Relaxed point defects in Al4SiC4 (Pnma)

Each is one defect in a periodic cell, named by the atoms that it adds and removes. Nearby atoms may have rearranged, and its site needn't be the most stable one. Unless it was free, the lattice is the bulk crystal's, which may come from another functional.

One interstitial C atom (Al64C65Si16, charge -4), loosely relaxed in r2SCAN:
145
Lattice="0 6.5269 -5.6898 0 -6.5269 -5.6898 -21.6514 0 0" pbc="T T T"
Al -3.417 0.724 -10.002
C -10.878 0.801 -9.971
Si -7.395 0.803 -10.011
C -5.512 0.776 -9.994
Si -18.257 0.873 -9.935
C -16.332 0.862 -9.947
Al -14.255 0.859 -9.93
C -21.592 0.683 -9.811
C -7.912 -0.865 -9.107
Al -9.89 2.431 -9.054
C -7.986 2.394 -9.109
Al -5.434 -0.866 -9.046
C -2.938 -0.882 -8.996
Al -0.979 -0.863 -9.011
Al -9.844 -0.829 -9.043
Al -5.143 2.431 -9.04
Al -1.139 2.174 -8.896
C -3.104 2.291 -8.854
Al -20.647 -2.497 -8.133
C -18.684 -2.415 -8.128
Al -20.628 0.788 -8.068
Al -16.391 0.842 -8.052
C -18.67 0.862 -8.103
Al -11.808 -2.45 -8.047
Al -16.437 -2.431 -8.05
C -13.732 -2.429 -7.973
C -13.735 0.836 -7.983
Al -11.81 0.8 -8.032
C -21.624 -4.085 -7.367
C -5.359 -4.123 -7.167
Si -3.446 -4.149 -7.217
C -5.388 -0.848 -7.153
Si -3.482 -0.816 -7.225
Al -7.432 2.408 -7.18
Si -14.293 -4.056 -7.091
C -10.844 -4.093 -7.117
Al -7.39 -4.084 -7.126
C -16.189 -4.047 -7.092
C -21.618 -0.859 -7.105
Al -7.43 -0.913 -7.118
Al -18.273 -0.778 -7.128
C -16.157 -0.796 -7.115
Si -14.283 -0.798 -7.071
C -10.816 -0.815 -7.123
C -21.631 2.425 -7.107
C -10.821 2.438 -7.105
C -5.391 2.4 -7.115
Si -3.49 2.375 -7.075
C -16.14 2.463 -7.095
Si -14.266 2.473 -7.111
Al -18.356 -4.047 -7.049
Al -18.23 2.455 -7.028
C -3.07 -2.456 -6.417
Al -1.065 -2.542 -6.441
C -2.93 -5.76 -6.283
C -2.904 0.743 -6.275
C -2.9 4.017 -6.254
Al -5.399 -5.762 -6.21
Al -9.808 -5.715 -6.163
Al -9.86 -2.474 -6.153
Al -5.163 -2.49 -6.155
Al -9.787 0.802 -6.151
Al -5.607 0.763 -6.177
Al -0.953 0.768 -6.179
Al -5.547 4.047 -6.199
Al -9.801 4.075 -6.161
Al -0.949 4.127 -6.205
C -7.889 -5.747 -6.131
C -7.98 -2.498 -6.116
C -7.862 0.77 -6.103
C -7.872 4.052 -6.128
Al -1.005 -5.255 -5.92
C -13.817 -4.041 -5.273
C -13.75 -0.788 -5.284
C -13.806 2.474 -5.269
C -13.799 5.743 -5.27
Al -11.893 -4.078 -5.233
Al -16.212 -4.015 -5.193
Al -16.419 -0.766 -5.218
Al -11.849 -0.812 -5.239
Al -20.563 -0.681 -5.213
C -18.586 -0.692 -5.181
Al -11.871 2.44 -5.235
Al -20.731 2.464 -5.204
Al -16.048 2.487 -5.203
Al -11.867 5.717 -5.236
Al -20.731 5.778 -5.197
Al -16.156 5.752 -5.201
C -18.805 -4.025 -5.101
C -18.774 2.507 -5.117
C -18.751 5.763 -5.109
Al -20.778 -3.724 -4.856
C -1.065 -3.492 -4.856
Al -2.796 -2.672 -4.382
C -10.892 -2.461 -4.271
Si -7.412 -2.5 -4.332
C -5.585 -2.535 -4.316
Si -7.383 0.731 -4.261
C -5.476 0.701 -4.28
Al -3.331 0.704 -4.338
C -10.866 0.814 -4.278
C -0.03 0.855 -4.341
Si -7.401 4.01 -4.303
C -5.504 4.012 -4.299
Al -3.4 4.04 -4.323
Si -18.232 4.126 -4.264
C -16.317 4.114 -4.258
C -10.86 4.071 -4.279
C -0.032 4.071 -4.304
Si -18.358 -2.369 -4.186
C -16.343 -2.392 -4.238
Al -14.29 -2.381 -4.246
Al -14.253 0.801 -4.241
Si -18.213 0.92 -4.234
C -16.302 0.876 -4.24
Al -14.233 4.121 -4.221
C -20.889 -1.975 -3.951
Al -5.087 -0.983 -3.402
C -7.982 -0.866 -3.414
C -7.932 2.394 -3.408
Al -5.242 2.36 -3.376
Al -1.021 2.405 -3.397
C -2.846 -0.94 -3.306
Al -0.803 -0.9 -3.309
Al -9.885 -0.831 -3.348
Al -9.856 2.424 -3.348
C -2.988 2.367 -3.338
Al -11.814 -2.449 -2.351
Al -20.689 0.791 -2.382
C -18.696 0.846 -2.422
C -18.546 -2.426 -2.312
Al -16.466 -2.42 -2.338
C -13.731 -2.421 -2.291
C -13.738 0.836 -2.287
Al -11.816 0.82 -2.345
Al -16.415 0.853 -2.347
Al -20.499 -2.371 -2.2
C -5.308 -0.873 -1.492
Si -3.366 -0.888 -1.474
Al -7.399 -0.831 -1.501
C -16.154 -0.777 -1.404
Si -14.279 -0.793 -1.408
C -10.829 -0.823 -1.419
C -21.6 -0.8 -1.338
Al -18.263 -0.758 -1.35

One interstitial C atom (Al64C65Si16, charge +3, atomic moments summing to 0.5 μB), loosely relaxed in r2SCAN:
145
Lattice="0 6.5269 -5.6898 0 -6.5269 -5.6898 -21.6514 0 0" pbc="T T T"
Si -18.233 0.816 -9.966
C -16.341 0.816 -9.969
C -10.898 0.803 -9.951
C -0.079 0.814 -9.95
Si -7.278 0.652 -9.881
Al -14.262 0.809 -9.93
C -5.453 0.793 -9.933
Al -3.273 0.803 -9.926
C -7.939 -0.888 -9.052
Al -9.977 2.447 -9.072
Al -5.153 -0.854 -8.997
Al -9.902 -0.831 -9.034
Al -0.999 -0.833 -8.978
Al -5.159 2.447 -9.022
Al -1.003 2.447 -8.965
C -2.958 -0.839 -8.924
C -2.969 2.447 -8.918
Al -20.617 -2.451 -8.075
Al -11.848 -2.452 -8.055
C -18.703 -2.449 -8.136
Al -16.39 -2.447 -8.073
Al -20.615 0.813 -8.083
C -18.701 0.814 -8.139
Al -16.401 0.815 -8.072
C -13.763 -2.447 -7.997
C -13.753 0.815 -7.987
Al -11.836 0.803 -8.027
Al -7.248 -4.08 -7.273
Si -3.362 -4.079 -7.153
Al -18.268 -4.079 -7.09
C -16.194 -4.079 -7.124
Si -14.303 -4.079 -7.124
C -10.848 -4.08 -7.117
C -5.295 -4.079 -7.12
C -0.031 -4.079 -7.116
Al -7.39 -0.924 -7.119
Al -18.269 -0.818 -7.093
C -16.192 -0.815 -7.124
Si -14.298 -0.816 -7.118
C -10.807 -0.829 -7.104
C -5.341 -0.844 -7.101
Si -3.402 -0.785 -7.11
C -0.01 -0.823 -7.118
C -21.643 2.447 -7.122
Al -18.274 2.447 -7.097
C -16.189 2.447 -7.125
Si -14.295 2.447 -7.113
C -10.773 2.447 -7.119
Al -7.432 2.447 -7.144
C -5.374 2.447 -7.132
Si -3.434 2.447 -7.098
C -2.94 -5.712 -6.22
Al -0.966 -5.717 -6.19
C -2.94 -2.446 -6.22
Al -0.966 -2.442 -6.19
Al -5.56 0.805 -6.172
C -2.895 0.824 -6.249
Al -0.945 0.823 -6.198
Al -5.56 4.089 -6.172
C -2.895 4.071 -6.249
Al -0.945 4.072 -6.197
Al -9.961 -5.682 -6.117
Al -5.172 -5.699 -6.126
Al -9.96 -2.477 -6.117
Al -5.172 -2.459 -6.126
Al -9.828 0.795 -6.15
C -7.857 0.757 -6.126
Al -9.828 4.1 -6.15
C -7.857 4.137 -6.126
C -7.981 -5.472 -5.929
C -7.981 -2.687 -5.929
C -13.855 -4.079 -5.29
C -13.831 -0.815 -5.292
C -13.806 2.447 -5.296
C -13.831 5.71 -5.292
Al -20.699 -4.079 -5.188
Al -16.113 -4.079 -5.226
Al -11.955 -4.079 -5.228
C -8.234 -4.079 -5.245
Al -20.69 -0.817 -5.189
Al -16.128 -0.816 -5.227
Al -11.915 -0.794 -5.226
Al -20.674 2.447 -5.19
Al -16.165 2.447 -5.23
Al -11.883 2.447 -5.24
Al -20.69 5.712 -5.189
Al -16.128 5.711 -5.227
Al -11.915 5.689 -5.226
C -18.783 -4.079 -5.147
C -18.775 -0.817 -5.148
C -18.76 2.447 -5.147
C -18.775 5.712 -5.148
Si -18.233 -2.448 -4.276
C -16.341 -2.448 -4.28
C -10.898 -2.435 -4.261
C -0.079 -2.446 -4.26
Si -18.232 0.811 -4.271
C -16.338 0.815 -4.28
Al -14.261 0.824 -4.254
C -10.854 0.817 -4.282
Si -7.37 0.84 -4.275
C -5.47 0.822 -4.275
Al -3.343 0.817 -4.32
C -0.054 0.818 -4.264
Si -18.232 4.083 -4.27
C -16.339 4.08 -4.279
Al -14.261 4.071 -4.255
C -10.854 4.077 -4.282
Si -7.37 4.055 -4.275
C -5.47 4.073 -4.275
Al -3.343 4.078 -4.32
C -0.054 4.076 -4.264
Al -14.262 -2.441 -4.241
C -5.453 -2.425 -4.243
Al -3.273 -2.435 -4.236
Si -7.278 -2.284 -4.191
C -7.999 -4.079 -3.682
C -7.939 -0.744 -3.362
C -7.94 2.447 -3.424
Al -5.143 2.447 -3.352
Al -9.902 -0.801 -3.344
Al -5.153 -0.778 -3.307
Al -0.999 -0.799 -3.288
Al -9.896 2.447 -3.345
C -2.953 2.447 -3.268
Al -0.998 2.447 -3.314
C -2.958 -0.794 -3.234
Al -20.616 -2.445 -2.394
C -18.701 -2.446 -2.449
Al -16.401 -2.448 -2.382
Al -20.617 0.819 -2.385
C -18.703 0.817 -2.446
Al -16.391 0.815 -2.383
Al -11.848 0.82 -2.365
C -13.753 -2.447 -2.298
Al -11.836 -2.434 -2.337
C -13.763 0.815 -2.306
Al -18.269 -0.814 -1.403
C -16.192 -0.817 -1.434
Si -14.298 -0.817 -1.428
C -10.807 -0.803 -1.414
C -5.341 -0.788 -1.411
Si -3.402 -0.848 -1.42
C -0.01 -0.809 -1.428
Al -7.389 -0.708 -1.429

One interstitial C atom (Al64C65Si16, charge -1, atomic moments summing to 0.5 μB), loosely relaxed in r2SCAN:
145
Lattice="0 6.5269 -5.6898 0 -6.5269 -5.6898 -21.6514 0 0" pbc="T T T"
C -21.048 0.826 -9.986
Si -18.182 0.822 -9.958
C -16.277 0.821 -9.971
Al -14.233 0.82 -9.974
C -10.863 0.817 -9.958
Si -7.385 0.814 -9.975
C -5.527 0.812 -9.937
Al -3.059 0.811 -9.925
C -0.881 0.813 -9.949
C -7.96 -0.815 -9.075
C -7.959 2.444 -9.075
Al -1.143 -0.905 -8.97
Al -9.87 -0.814 -9.038
Al -5.18 -0.789 -8.998
Al -9.87 2.447 -9.038
Al -5.182 2.413 -8.999
Al -1.132 2.546 -8.983
C -3.073 -0.883 -8.88
C -3.063 2.506 -8.88
C -18.692 -2.435 -8.159
Al -20.63 -2.419 -8.106
Al -16.215 -2.442 -8.082
Al -20.512 0.803 -8.057
C -18.576 0.821 -8.117
Al -16.385 0.82 -8.072
Al -11.797 -2.452 -8.035
C -13.733 -2.442 -8.006
C -13.709 0.82 -8.01
Al -11.786 0.818 -8.046
Al -18.214 -4.058 -7.16
C -21.612 -4.087 -7.116
C -16.131 -4.078 -7.137
Si -14.242 -4.084 -7.094
C -10.804 -4.072 -7.115
Al -7.426 -4.135 -7.091
C -5.351 -4.074 -7.097
Si -3.457 -4.038 -7.144
C -21.623 -0.813 -7.139
Al -18.204 -0.841 -7.097
C -16.128 -0.812 -7.126
Si -14.233 -0.796 -7.13
C -10.805 -0.818 -7.105
Al -7.439 -0.818 -7.149
C -5.369 -0.821 -7.083
Si -3.475 -0.834 -7.064
C -21.62 2.446 -7.144
Si -14.233 2.435 -7.129
Al -7.439 2.447 -7.149
C -5.366 2.448 -7.084
Al -18.206 2.481 -7.098
C -16.129 2.451 -7.126
C -10.805 2.453 -7.104
Si -3.472 2.46 -7.063
C -3.018 -5.716 -6.282
Al -1.062 -5.696 -6.265
Al -9.783 -2.451 -6.15
C -2.886 -2.459 -6.216
Al -0.947 -2.481 -6.17
Al -5.588 0.814 -6.15
C -2.908 0.813 -6.223
Al -0.969 0.818 -6.239
C -2.886 4.086 -6.217
Al -0.947 4.117 -6.172
Al -9.829 -5.711 -6.136
C -7.939 -5.713 -6.07
Al -5.231 -5.714 -6.107
C -7.853 -2.456 -6.083
Al -5.629 -2.451 -6.144
Al -9.8 0.817 -6.147
C -7.871 0.815 -6.089
Al -9.783 4.085 -6.15
C -7.854 4.084 -6.084
Al -5.629 4.079 -6.145
C -13.745 -4.081 -5.303
C -13.776 -0.811 -5.3
C -13.776 2.45 -5.299
C -13.745 5.72 -5.304
Al -16.277 -4.065 -5.242
Al -11.835 -4.078 -5.239
Al -20.525 -4.032 -5.207
C -18.585 -4.036 -5.191
Al -20.68 -0.806 -5.203
C -18.738 -0.808 -5.161
Al -16.03 -0.805 -5.233
Al -11.84 -0.82 -5.239
Al -20.681 2.443 -5.206
Al -16.03 2.446 -5.234
C -18.739 2.45 -5.161
Al -11.84 2.455 -5.238
Al -20.533 5.668 -5.191
C -18.592 5.681 -5.189
Al -16.274 5.707 -5.241
Al -11.835 5.713 -5.239
Al -14.201 -2.473 -4.283
Si -18.165 -2.405 -4.262
C -16.27 -2.424 -4.28
C -10.848 -2.439 -4.276
Al -3.438 -2.421 -4.289
C -0.003 -2.449 -4.272
Si -18.194 0.821 -4.292
C -16.29 0.821 -4.292
C -10.843 0.817 -4.274
Si -7.404 0.814 -4.267
C -5.499 0.814 -4.253
Al -3.413 0.813 -4.272
C -0.009 0.819 -4.274
Si -18.168 4.047 -4.262
Al -3.44 4.048 -4.289
C -16.272 4.065 -4.281
Al -14.2 4.113 -4.284
C -10.849 4.073 -4.276
C -0.008 4.086 -4.271
Si -7.4 -2.475 -4.244
C -5.506 -2.464 -4.247
Al -14.182 0.82 -4.248
Si -7.401 4.102 -4.244
C -5.508 4.09 -4.248
C -7.911 -0.815 -3.373
C -7.911 2.443 -3.373
Al -9.843 -0.82 -3.339
Al -5.385 -0.823 -3.304
C -2.944 -0.817 -3.251
Al -1.007 -0.802 -3.315
C -2.945 2.444 -3.25
Al -1.008 2.439 -3.317
Al -9.844 2.452 -3.338
Al -5.384 2.45 -3.303
C -18.69 -2.45 -2.47
C -18.664 0.821 -2.467
Al -20.627 -2.469 -2.414
Al -16.217 -2.444 -2.391
Al -20.607 0.819 -2.372
Al -16.315 0.82 -2.397
Al -11.782 0.817 -2.352
C -13.733 -2.447 -2.316
Al -11.797 -2.44 -2.346
C -13.712 0.819 -2.305
Si -3.457 -0.862 -1.455
Al -18.217 -0.827 -1.468
C -21.613 -0.799 -1.421
C -16.132 -0.809 -1.446
Si -14.243 -0.804 -1.404
C -10.804 -0.822 -1.426
Al -7.426 -0.764 -1.401
C -5.352 -0.825 -1.408

One interstitial Al atom (Al65C64Si16, charge +3), loosely relaxed in r2SCAN:
145
Lattice="0 6.5269 -5.6898 0 -6.5269 -5.6898 -21.6514 0 0" pbc="T T T"
Si -18.22 0.817 -9.97
C -16.328 0.817 -9.973
C -10.875 0.809 -9.952
C -0.082 0.814 -9.957
C -5.55 0.906 -10.017
Si -7.531 0.681 -9.884
Al -14.243 0.811 -9.935
Al -3.189 0.814 -9.944
C -7.95 2.448 -9.104
C -7.977 -0.884 -9.033
Al -9.931 -0.84 -9.017
Al -5.243 -0.753 -9.048
Al -0.991 -0.841 -8.989
Al -9.914 2.447 -9.042
C -2.956 -0.818 -8.947
Al -5.048 2.447 -8.907
C -2.953 2.447 -8.897
Al -0.978 2.447 -8.949
Al -20.604 -2.453 -8.084
C -18.691 -2.45 -8.137
Al -16.374 -2.448 -8.075
Al -20.603 0.809 -8.078
C -18.69 0.813 -8.143
Al -16.389 0.815 -8.077
Al -11.837 -2.455 -8.032
C -13.751 -2.449 -7.997
C -13.743 0.815 -7.991
Al -11.825 0.816 -8.027
Al -7.737 -4.08 -7.273
Si -3.391 -0.699 -7.15
Al -7.452 2.447 -7.154
Al -18.253 -4.079 -7.091
C -16.181 -4.079 -7.123
Si -14.288 -4.079 -7.122
C -10.808 -4.08 -7.116
Si -3.367 -4.08 -7.148
C -0.033 -4.079 -7.118
Al -7.404 -0.896 -7.096
Al -18.256 -0.819 -7.095
C -16.181 -0.815 -7.127
Si -14.288 -0.816 -7.121
C -10.807 -0.823 -7.099
C -0.002 -0.824 -7.122
C -5.31 -0.745 -7.147
C -21.625 2.447 -7.12
Al -18.262 2.447 -7.098
C -16.184 2.447 -7.13
Si -14.292 2.447 -7.122
C -10.781 2.447 -7.108
C -5.316 2.447 -7.059
C -5.364 -4.079 -7.003
Si -3.408 2.447 -7.024
Al -5.051 -5.831 -6.206
C -2.942 -5.736 -6.24
Al -0.96 -5.726 -6.21
C -2.942 -2.424 -6.239
Al -0.96 -2.434 -6.209
Al -5.05 -2.328 -6.205
Al -9.812 0.803 -6.152
C -2.857 0.834 -6.212
Al -0.922 0.824 -6.177
Al -9.812 4.091 -6.152
C -2.857 4.059 -6.212
Al -0.922 4.07 -6.177
Al -9.892 -5.711 -6.117
Al -9.892 -2.449 -6.117
C -7.843 0.784 -6.102
Al -5.633 0.83 -6.134
C -7.843 4.11 -6.103
Al -5.633 4.064 -6.134
C -7.92 -5.644 -6.038
C -7.92 -2.515 -6.038
C -13.823 -4.08 -5.293
Al -6.513 -4.079 -5.286
C -13.821 -0.815 -5.295
C -13.814 2.447 -5.302
Al -11.895 2.447 -5.265
C -13.821 5.71 -5.295
Al -20.698 -4.079 -5.195
Al -16.094 -4.079 -5.227
Al -11.911 -4.08 -5.219
Al -20.675 -0.821 -5.19
Al -16.106 -0.817 -5.229
Al -11.902 -0.8 -5.239
Al -20.658 2.447 -5.179
Al -16.14 2.447 -5.233
Al -20.675 5.715 -5.19
Al -16.106 5.712 -5.229
Al -11.902 5.695 -5.239
C -18.78 -4.079 -5.149
C -18.763 -0.817 -5.15
C -18.748 2.447 -5.149
C -18.763 5.711 -5.149
C -5.551 -2.538 -4.327
Si -18.22 -2.449 -4.279
C -16.328 -2.449 -4.284
C -10.875 -2.441 -4.263
Al -3.187 -2.447 -4.253
C -0.083 -2.446 -4.267
Si -18.217 0.813 -4.271
C -16.327 0.814 -4.282
Al -14.248 0.821 -4.256
C -10.87 0.814 -4.288
Si -7.415 0.82 -4.272
Al -3.404 0.823 -4.288
C -0.039 0.821 -4.257
Si -18.217 4.081 -4.271
C -16.327 4.081 -4.282
Al -14.248 4.073 -4.256
C -10.87 4.08 -4.289
Si -7.416 4.076 -4.273
Al -3.404 4.07 -4.288
C -0.039 4.073 -4.257
Al -14.243 -2.444 -4.246
Si -7.532 -2.312 -4.194
C -5.503 0.8 -4.228
C -5.503 4.094 -4.228
C -7.989 2.448 -3.471
Al -5.244 -0.88 -3.358
Al -9.947 2.447 -3.404
Al -9.931 -0.793 -3.327
C -2.956 -0.815 -3.256
Al -0.99 -0.791 -3.298
C -7.978 -0.747 -3.343
Al -5.328 2.447 -3.259
Al -1.013 2.447 -3.309
C -2.979 2.447 -3.245
C -18.69 -2.445 -2.452
Al -20.603 -2.442 -2.388
Al -16.389 -2.447 -2.387
Al -20.604 0.821 -2.394
C -18.691 0.818 -2.447
Al -16.375 0.816 -2.385
C -13.743 -2.448 -2.302
Al -11.824 -2.449 -2.338
C -13.752 0.817 -2.307
Al -11.837 0.822 -2.342
C -5.311 -0.888 -1.457
Si -3.392 -0.935 -1.459
Al -18.256 -0.813 -1.405
C -16.181 -0.817 -1.437
Si -14.288 -0.817 -1.432
C -10.808 -0.81 -1.409
C -0.002 -0.809 -1.432
Al -7.404 -0.736 -1.406

One interstitial Si atom (Al64C64Si17, charge +4), loosely relaxed in r2SCAN:
145
Lattice="0 6.5269 -5.6898 0 -6.5269 -5.6898 -21.6514 0 0" pbc="T T T"
Si -18.234 0.818 -9.956
C -16.343 0.821 -9.96
Al -14.272 0.832 -9.927
C -10.889 0.835 -9.945
C -5.445 0.848 -9.938
Al -3.25 0.834 -9.928
C -0.074 0.827 -9.946
Si -7.251 1.03 -9.878
C -7.984 -0.81 -9.155
C -7.943 2.527 -9.052
Al -5.137 -0.809 -9.018
Al -0.996 -0.808 -8.96
Al -9.901 2.464 -9.033
Al -5.121 2.495 -8.995
Al -0.992 2.473 -8.975
Al -10.025 -0.807 -8.944
C -2.962 -0.808 -8.917
C -2.951 2.476 -8.924
Al -20.613 -2.442 -8.08
C -18.7 -2.44 -8.133
Al -16.41 -2.44 -8.064
Al -20.614 0.827 -8.078
C -18.7 0.826 -8.132
Al -16.404 0.825 -8.064
Al -11.866 -2.465 -7.998
C -13.772 -2.441 -7.978
C -13.772 0.828 -7.98
Al -11.865 0.852 -8.004
Al -18.279 -4.071 -7.088
C -16.2 -4.071 -7.115
Si -14.313 -4.072 -7.104
C -10.832 -4.055 -7.108
Al -7.387 -4.124 -7.125
C -5.333 -4.092 -7.102
C -0.002 -4.08 -7.114
Si -3.391 -4.033 -7.109
C -21.635 -0.808 -7.119
Al -18.279 -0.807 -7.095
C -16.196 -0.808 -7.117
Si -14.308 -0.806 -7.099
C -10.808 -0.807 -7.083
Al -7.432 -0.807 -7.118
C -5.358 -0.809 -7.131
Si -3.425 -0.808 -7.094
C -10.833 2.44 -7.106
Si -3.391 2.417 -7.109
Al -18.277 2.458 -7.087
C -16.199 2.457 -7.115
Si -14.312 2.458 -7.106
Al -7.385 2.507 -7.125
C -5.332 2.475 -7.101
C -0.003 2.463 -7.115
C -2.934 -5.7 -6.222
Al -0.96 -5.696 -6.187
Al -10.005 -5.616 -6.165
Al -5.538 -2.444 -6.165
C -2.884 -2.43 -6.248
Al -0.935 -2.433 -6.194
Al -5.531 0.827 -6.165
C -2.885 0.814 -6.248
Al -0.936 0.816 -6.196
Al -10.006 4.002 -6.164
C -2.933 4.084 -6.223
Al -0.959 4.08 -6.189
Al -5.141 -5.709 -6.134
C -7.857 -2.476 -6.109
Al -9.822 -2.444 -6.126
Al -9.822 0.829 -6.126
C -7.857 0.86 -6.109
Al -5.142 4.092 -6.133
C -7.965 -5.791 -6.022
C -7.966 4.172 -6.02
C -13.843 -4.066 -5.282
C -13.815 -0.806 -5.286
C -13.846 2.453 -5.28
C -13.847 5.72 -5.281
Al -20.682 -4.073 -5.184
Al -16.172 -4.073 -5.218
Al -11.942 -4.02 -5.203
Al -20.667 -0.807 -5.188
Al -16.197 -0.807 -5.222
Al -11.899 -0.808 -5.226
Al -11.943 2.407 -5.201
Al -20.685 2.456 -5.186
Al -16.152 2.458 -5.218
Al -20.701 5.718 -5.185
Al -16.122 5.719 -5.218
Al -11.938 5.72 -5.221
Si -8.384 5.718 -5.222
C -18.766 -4.072 -5.14
C -18.752 -0.807 -5.142
C -18.77 2.458 -5.141
C -18.785 5.72 -5.138
Si -18.236 -2.442 -4.259
C -16.345 -2.439 -4.268
C -10.864 -2.438 -4.267
Si -7.365 -2.412 -4.278
C -5.464 -2.434 -4.268
Al -3.321 -2.44 -4.321
C -0.046 -2.437 -4.261
Si -18.237 0.831 -4.262
C -16.345 0.826 -4.269
C -10.865 0.823 -4.267
Si -7.365 0.796 -4.279
C -5.464 0.817 -4.268
Al -3.32 0.826 -4.32
C -0.047 0.821 -4.262
Si -18.235 4.092 -4.269
C -16.344 4.09 -4.27
C -10.892 4.08 -4.253
C -0.076 4.083 -4.256
Al -14.286 -2.429 -4.248
Al -14.286 0.813 -4.245
Si -7.249 3.88 -4.187
Al -14.271 4.084 -4.234
C -5.444 4.063 -4.248
Al -3.247 4.077 -4.24
C -7.948 -0.808 -3.43
Al -5.106 -0.808 -3.359
C -7.944 2.383 -3.363
Al -9.896 -0.808 -3.335
C -2.944 -0.808 -3.27
Al -0.989 -0.808 -3.312
Al -9.903 2.448 -3.344
Al -5.122 2.416 -3.306
Al -0.992 2.437 -3.283
C -2.95 2.436 -3.233
Al -20.615 -2.435 -2.381
C -18.702 -2.436 -2.437
Al -16.406 -2.438 -2.372
Al -11.871 -2.436 -2.38
Al -20.615 0.82 -2.382
C -18.701 0.822 -2.438
Al -16.412 0.823 -2.372
Al -11.87 0.82 -2.377
C -13.777 -2.437 -2.299
C -13.776 0.823 -2.297
Al -7.209 -0.811 -1.635
Si -3.346 -0.808 -1.465
Al -18.274 -0.807 -1.388
C -16.199 -0.807 -1.424
Si -14.311 -0.807 -1.421
C -10.838 -0.809 -1.407
C -5.28 -0.809 -1.433
C -0.027 -0.808 -1.424

One interstitial Si atom (Al64C64Si17, charge +2), loosely relaxed in r2SCAN:
145
Lattice="0 6.5269 -5.6898 0 -6.5269 -5.6898 -21.6514 0 0" pbc="T T T"
Si -18.235 0.817 -9.96
C -16.345 0.817 -9.968
C -0.074 0.815 -9.951
Si -7.263 0.644 -9.894
Al -14.256 0.813 -9.936
C -10.964 0.761 -9.924
C -5.442 0.795 -9.937
Al -3.295 0.812 -9.933
C -7.942 -0.876 -9.057
C -7.937 2.448 -9.128
Al -5.153 -0.852 -8.995
Al -9.913 -0.823 -9.035
Al -1.006 -0.83 -8.98
Al -10.009 2.447 -9.038
Al -5.191 2.448 -9.002
Al -1.011 2.448 -8.967
C -2.956 -0.832 -8.927
C -2.965 2.448 -8.916
Al -11.867 -2.464 -8.083
Al -20.623 -2.449 -8.075
C -18.709 -2.449 -8.134
Al -16.391 -2.448 -8.07
Al -20.622 0.814 -8.085
C -18.71 0.813 -8.139
Al -16.376 0.815 -8.072
C -13.786 -2.442 -7.999
C -13.786 0.818 -7.983
Al -11.864 0.774 -8.02
Al -7.237 -4.079 -7.291
C -10.907 -4.08 -7.172
Si -3.37 -4.079 -7.151
Al -18.273 -4.08 -7.09
C -16.201 -4.08 -7.12
Si -14.305 -4.08 -7.121
C -5.289 -4.079 -7.125
C -0.029 -4.079 -7.117
Al -7.404 -0.881 -7.12
Al -18.272 -0.815 -7.094
C -16.206 -0.818 -7.12
Si -14.313 -0.816 -7.116
C -10.838 -0.826 -7.101
C -5.327 -0.823 -7.104
Si -3.407 -0.776 -7.108
C -0.006 -0.825 -7.118
C -21.637 2.448 -7.121
Al -18.275 2.447 -7.104
C -16.202 2.447 -7.119
Si -14.307 2.447 -7.1
C -10.813 2.448 -7.115
Al -7.448 2.448 -7.145
C -5.344 2.447 -7.113
Si -3.433 2.447 -7.09
C -2.938 -5.712 -6.224
Al -0.973 -5.716 -6.19
C -2.938 -2.445 -6.225
Al -0.973 -2.442 -6.19
Al -9.832 0.8 -6.152
Al -5.58 0.814 -6.167
C -2.878 0.823 -6.245
Al -0.941 0.823 -6.196
Al -9.833 4.095 -6.152
Al -5.579 4.08 -6.167
C -2.879 4.073 -6.246
Al -0.942 4.072 -6.196
Al -9.992 -5.718 -6.135
Al -5.219 -5.712 -6.14
Al -9.991 -2.442 -6.135
Al -5.218 -2.446 -6.141
C -7.858 0.784 -6.114
C -7.858 4.111 -6.112
C -7.919 -5.645 -6.037
C -7.918 -2.515 -6.036
C -13.842 -4.08 -5.294
C -13.851 -0.812 -5.293
C -13.811 2.447 -5.29
Al -11.881 2.448 -5.251
C -13.851 5.706 -5.293
Al -20.702 -4.079 -5.19
Al -16.119 -4.08 -5.224
Al -11.923 -4.08 -5.232
Si -8.515 -4.08 -5.225
Al -20.692 -0.82 -5.189
Al -16.13 -0.818 -5.224
Al -11.932 -0.783 -5.207
Al -20.672 2.447 -5.189
Al -16.194 2.447 -5.226
Al -20.692 5.716 -5.189
Al -16.129 5.712 -5.224
Al -11.932 5.678 -5.208
C -18.784 -4.08 -5.146
C -18.778 -0.818 -5.146
C -18.758 2.447 -5.148
C -18.778 5.712 -5.147
Si -18.235 -2.45 -4.27
C -16.346 -2.45 -4.279
C -0.074 -2.446 -4.261
Si -18.238 0.808 -4.267
C -16.348 0.813 -4.277
Al -14.276 0.826 -4.257
C -10.86 0.818 -4.29
Si -7.381 0.838 -4.276
C -5.471 0.82 -4.271
Al -3.346 0.812 -4.322
C -0.048 0.818 -4.263
Si -18.238 4.086 -4.267
C -16.348 4.081 -4.277
Al -14.276 4.067 -4.257
C -10.86 4.077 -4.289
Si -7.382 4.057 -4.275
C -5.471 4.075 -4.271
Al -3.346 4.083 -4.323
C -0.048 4.077 -4.263
Al -14.257 -2.446 -4.247
C -10.964 -2.393 -4.234
C -5.441 -2.426 -4.247
Al -3.294 -2.443 -4.244
Si -7.261 -2.274 -4.203
C -7.943 -0.754 -3.367
C -7.948 2.447 -3.424
Al -5.142 2.447 -3.357
Al -9.913 -0.808 -3.346
Al -5.154 -0.78 -3.305
Al -1.006 -0.802 -3.29
Al -9.907 2.447 -3.341
C -2.953 2.448 -3.271
Al -1.003 2.448 -3.315
C -2.957 -0.8 -3.237
Al -20.622 -2.447 -2.394
C -18.71 -2.446 -2.449
Al -16.375 -2.448 -2.382
Al -20.623 0.818 -2.385
C -18.709 0.817 -2.444
Al -16.391 0.815 -2.38
Al -11.867 0.831 -2.394
C -13.786 -2.451 -2.294
Al -11.864 -2.406 -2.331
C -13.785 0.809 -2.31
Si -3.407 -0.854 -1.418
Al -18.272 -0.818 -1.404
C -16.206 -0.815 -1.43
Si -14.312 -0.817 -1.426
C -10.838 -0.807 -1.412
Al -7.404 -0.753 -1.431
C -5.328 -0.809 -1.414
C -0.007 -0.807 -1.428
